Relaxed structures from a DFT study of one Ti atom on free-standing monolayer 1H-NbS2 with two S vacancies, one in each face and as close as they can be

They can include metastable forms and reference structures, such as a clean host or a free molecule. Learned potentials proposed many of the starting structures, and made any amorphous part.

A slab (Nb16S30Ti, net moment 2 μB), relaxed in rev-vdW-DF2:
47
Lattice="13.3287 0 0 -6.6643 11.543 0 0 0 17" pbc="T T F"
S 6.652 0.002 6.695
S 10.04 0.025 6.683
S 11.653 2.823 6.685
S 1.648 2.859 6.683
S 4.977 2.883 6.73
S 8.323 2.877 6.697
S -0.017 5.771 6.73
S 3.343 5.757 6.727
S 6.645 5.777 6.724
S 9.981 5.768 6.692
S -1.701 8.667 6.725
S 1.651 8.654 6.735
S 5.002 8.67 6.683
S 8.298 8.692 6.72
S -3.39 11.539 6.716
Nb 1.587 0.924 8.184
Nb 11.694 0.934 8.211
Nb 6.649 9.69 8.183
Nb 5.021 0.955 8.265
Nb 8.307 0.967 8.26
Nb -0.021 3.797 8.258
Nb 3.297 3.83 8.283
Nb 6.69 3.832 8.281
Nb 9.964 3.857 8.259
Nb -1.706 6.727 8.279
Nb 1.674 6.713 8.293
Nb 8.335 6.693 8.264
Nb 4.992 6.756 8.283
Nb -3.348 9.621 8.309
Nb -0.027 9.642 8.279
Nb 3.36 9.652 8.259
S 6.672 0.017 9.848
S 10.079 0.024 9.803
S 1.574 2.76 9.829
S 11.673 2.79 9.798
S 4.976 2.882 9.827
S 8.344 2.866 9.84
S -0.023 5.748 9.828
S 9.977 5.745 9.85
S 6.647 5.779 9.834
S 1.668 8.67 9.825
S 5.052 8.784 9.83
S 3.287 0.059 9.89
S 3.34 5.759 9.86
S -1.698 8.664 9.861
S 8.249 8.652 9.887
Ti -5.519 10.871 10.317

A slab (Nb16S30Ti, net moment 2 μB), relaxed in rev-vdW-DF2:
47
Lattice="13.3287 0 0 -6.6643 11.543 0 0 0 17" pbc="T T F"
S 3.3 0.043 6.694
S 6.688 0.02 6.687
S 10.06 0.016 6.722
S 1.687 2.833 6.688
S -1.633 2.878 6.682
S 5.004 2.9 6.697
S 8.361 2.906 6.724
S 0.026 5.793 6.737
S 3.365 5.783 6.693
S 6.687 5.793 6.734
S 9.994 5.771 6.721
S -4.997 8.692 6.681
S -1.634 8.675 6.726
S 1.711 8.685 6.733
S 5.045 8.713 6.721
Nb 1.635 0.942 8.217
Nb 11.753 0.941 8.182
Nb 6.694 9.715 8.189
Nb 5.054 0.99 8.259
Nb 8.307 0.986 8.26
Nb 0.04 3.813 8.258
Nb 6.652 3.832 8.28
Nb 10.044 3.84 8.279
Nb 3.357 3.88 8.265
Nb -1.68 6.738 8.287
Nb 1.731 6.742 8.28
Nb 4.997 6.724 8.267
Nb 8.358 6.774 8.28
Nb 3.369 9.636 8.312
Nb -3.344 9.658 8.256
Nb 0.035 9.667 8.276
S 3.267 0.038 9.793
S -1.564 2.782 9.827
S 1.664 2.802 9.804
S 4.987 2.887 9.841
S 8.363 2.904 9.829
S 0.028 5.771 9.819
S 6.691 5.795 9.822
S -1.649 8.691 9.824
S -5.039 8.796 9.828
S 6.676 0.033 9.852
S 10.049 0.084 9.884
S -3.328 5.771 9.857
S 3.366 5.763 9.857
S 1.706 8.684 9.854
S 5.096 8.677 9.898
Ti 5.524 10.903 10.319

A slab (Nb16S30Ti, net moment 2 μB), relaxed in rev-vdW-DF2:
47
Lattice="13.3287 0 0 -6.6643 11.543 0 0 0 17" pbc="T T F"
S 8.243 2.921 6.719
S 4.88 8.612 6.656
S 3.215 11.49 6.692
S 6.554 0.034 6.845
S 6.626 5.815 6.836
S -3.412 5.915 6.785
S -4.973 8.788 6.759
S 4.931 2.906 6.916
S 3.267 5.75 6.89
S 1.558 8.595 6.878
S -1.715 8.683 6.913
S 3.125 0.107 7.104
S -0.044 5.652 7.064
S 1.595 2.807 7.182
S 11.658 2.874 7.345
Nb 11.7 0.55 8.136
Nb 6.511 9.533 8.109
Nb 9.797 4.015 8.221
Nb 8.285 0.994 8.309
Nb 3.26 9.579 8.343
Nb 6.636 3.885 8.389
Nb 4.962 6.789 8.379
Nb 8.25 6.867 8.377
Nb -0.036 9.675 8.44
Nb 5.022 1.004 8.508
Nb 3.348 3.919 8.542
Nb 1.675 6.696 8.51
Nb -1.726 6.77 8.484
Nb -3.348 9.67 8.498
Nb 0.135 3.848 8.81
Nb 1.692 1.075 8.916
S 10.016 0.036 9.865
S 8.407 2.905 9.883
S 6.653 5.83 9.934
S 9.9 5.782 9.943
S 8.163 8.894 9.935
S 6.729 0.064 9.999
S 5.092 2.949 10.041
S -1.681 8.697 10.043
S 1.666 8.708 9.982
S 4.987 8.653 9.957
S -0.456 1.622 10.136
S 3.393 5.853 10.059
S 3.407 0.037 10.191
S -0.058 5.848 10.152
S 1.951 3.088 10.333
Ti 5.551 10.885 10.344

A slab (Nb16S30Ti, net moment 2 μB), relaxed in rev-vdW-DF2:
47
Lattice="13.3287 0 0 -6.6643 11.543 0 0 0 17" pbc="T T F"
S 8.103 2.722 6.604
S -3.326 6.033 6.643
S 4.716 8.541 6.698
S -5.012 8.817 6.741
S 6.595 5.742 6.795
S 4.92 2.863 6.924
S 3.242 5.724 6.947
S -1.708 8.707 6.921
S -0.066 11.482 6.874
S 1.569 8.588 6.952
S 3.119 0.107 7.125
S -0.008 5.623 7.11
S 1.576 2.81 7.226
S -1.651 2.985 7.375
Nb 9.622 4.013 7.84
S 4.673 11.49 7.797
Nb 6.43 9.484 8.047
Nb 8.214 6.821 8.273
Nb 8.247 0.823 8.398
Nb 6.651 3.806 8.385
Nb 4.984 6.737 8.393
Nb 5.016 0.993 8.517
Nb -1.724 6.775 8.455
Nb 3.17 9.541 8.484
Nb -0.043 9.626 8.51
Nb -3.355 9.656 8.496
Nb 3.373 3.869 8.579
Nb 1.656 6.685 8.575
Nb 1.756 1.119 8.947
Nb 0.1 3.814 8.92
Nb 10.852 1.885 9.35
S 8.615 2.857 9.843
S 9.884 5.711 9.771
S 8.104 8.84 9.847
S 6.705 5.783 9.901
S 6.688 0.043 10.044
S 4.987 8.659 9.976
S 5.146 2.901 10.066
S 3.41 5.838 10.086
S -1.743 8.65 10.062
S 1.615 8.631 10.101
Ti 5.409 10.984 10.095
S -0.115 5.821 10.205
S -3.253 11.53 10.219
S 3.087 11.405 10.316
S -0.3 1.601 10.391
S 2.032 3.108 10.395

A slab (Nb16S30Ti, net moment 2 μB), relaxed in rev-vdW-DF2:
47
Lattice="13.3287 0 0 -6.6643 11.543 0 0 0 17" pbc="T T F"
S 2.906 11.303 6.605
S 8.095 2.867 6.704
S -3.327 6.024 6.861
S 6.601 5.908 7.036
S 1.565 8.524 7.044
S -0.158 11.511 6.988
S 4.944 2.936 7.067
S 3.323 5.799 7.127
S -1.745 8.715 7.093
S 5.137 9.106 7.102
S 3.281 0.022 7.16
S 1.696 2.832 7.209
S -0.027 5.66 7.163
S -5.089 8.854 7.21
S 11.716 2.698 7.405
Ti 11.39 0.344 7.789
Nb 9.689 3.952 8.027
Nb 8.263 0.953 8.363
Nb 6.658 3.92 8.535
Nb 5.037 1.037 8.644
Nb -1.688 6.773 8.61
Nb 8.302 6.791 8.584
Nb 4.994 6.871 8.633
Nb 3.183 9.511 8.552
Nb -0.048 9.623 8.619
Nb 3.376 3.88 8.718
Nb 1.653 6.715 8.705
Nb 0.13 3.806 8.831
Nb -3.347 9.656 8.751
Nb 1.92 1.009 8.859
Nb 6.683 9.644 8.942
S 13.022 0.502 9.615
Nb 10.932 2.193 9.715
S 10 0.011 9.86
S 8.533 2.886 9.977
S 10.013 5.6 9.98
S 6.777 0.065 10.105
S 6.665 5.808 10.129
S 5.132 2.95 10.203
S 3.391 5.831 10.223
S -1.649 8.641 10.235
S 1.612 8.658 10.216
S -0.086 5.74 10.26
S -4.977 8.626 10.34
S 4.909 8.72 10.286
S 3.476 0.042 10.366
S 1.77 2.964 10.395

A slab (Nb16S30Ti, net moment 2 μB), relaxed in rev-vdW-DF2:
47
Lattice="13.3287 0 0 -6.6643 11.543 0 0 0 17" pbc="T T F"
S 8.083 2.752 6.165
S 3.252 11.388 6.222
S -3.287 5.996 6.29
S 6.605 5.788 6.435
S -0.079 11.463 6.432
S 4.865 2.818 6.497
S 1.669 8.544 6.525
S -1.653 8.653 6.531
S 5.084 8.716 6.498
S 8.283 8.719 6.51
S 3.275 5.69 6.561
S -3.447 11.527 6.593
S 0.012 5.574 6.745
S 1.497 2.709 6.806
S -1.625 2.828 7.142
Nb 9.605 3.985 7.449
Ti 11.693 0.502 7.459
Nb 8.299 0.866 7.856
Nb 6.576 3.827 7.946
Nb 8.292 6.714 7.993
Nb 3.331 9.557 8.033
Nb 5.027 0.918 8.083
Nb -1.665 6.744 8.089
Nb 4.974 6.687 8.064
Nb 6.701 9.528 8.141
Nb -3.321 9.572 8.124
Nb 0.044 9.602 8.073
Nb 3.333 3.808 8.166
Nb 1.712 6.699 8.173
Nb 1.763 0.812 8.291
Nb 0.079 3.802 8.618
S 10.317 0.069 9.411
Nb 10.771 2.418 9.428
S 8.38 2.853 9.401
S 10.004 5.572 9.428
S 6.795 0.023 9.579
S 5.078 2.846 9.633
S 6.674 5.716 9.559
S 5.028 8.634 9.642
S 3.39 5.735 9.704
S -1.631 8.635 9.663
S 8.324 8.575 9.674
S 1.717 8.676 9.664
S -0.001 5.916 9.817
S -3.24 11.466 9.752
S 1.883 2.7 9.872
S -0.937 3.135 10.835

A slab (Nb16S30Ti, net moment 2 μB), relaxed in rev-vdW-DF2:
47
Lattice="13.3287 0 0 -6.6643 11.543 0 0 0 17" pbc="T T F"
S 7.92 2.727 6.566
S -3.237 6.076 6.689
S -0.173 11.46 6.929
S 4.831 2.877 6.989
S 6.587 5.87 6.969
S 1.586 8.64 7.038
S -4.929 8.674 6.995
S -1.686 8.69 7.04
S 3.357 5.886 7.084
S 1.618 2.777 7.25
S 0.054 5.64 7.16
S -3.522 11.539 7.174
S -1.714 3.013 7.33
S 5.105 9.141 7.279
S 10.326 0.31 7.433
Nb 9.486 4.046 7.669
Nb 8.109 0.847 8.426
Nb 6.563 3.845 8.437
Nb -1.651 6.743 8.545
Nb 8.344 6.656 8.515
Nb 4.936 0.971 8.584
Nb 3.349 3.939 8.648
Nb 5.043 6.859 8.639
Nb -0.054 9.64 8.628
Nb 1.689 6.742 8.672
Nb -3.278 9.602 8.697
Nb 3.04 9.58 8.672
Nb 1.718 0.971 8.909
Nb 0.117 3.785 8.901
Nb 7.061 9.144 8.85
Ti 5.253 11.129 9.014
Nb 10.673 2.072 9.32
S 8.434 2.921 9.762
S 10.104 5.406 9.818
S 6.616 0.059 10.148
S -0.422 1.49 10.075
S 5.065 2.912 10.125
S 6.668 5.744 10.085
S 3.414 5.883 10.208
S -1.642 8.574 10.204
S -0.024 5.752 10.253
S 1.553 8.63 10.27
S 5.007 8.982 10.284
S -3.291 11.532 10.317
S 3.126 11.533 10.3
S 1.957 3.024 10.392
S -4.744 8.374 10.434
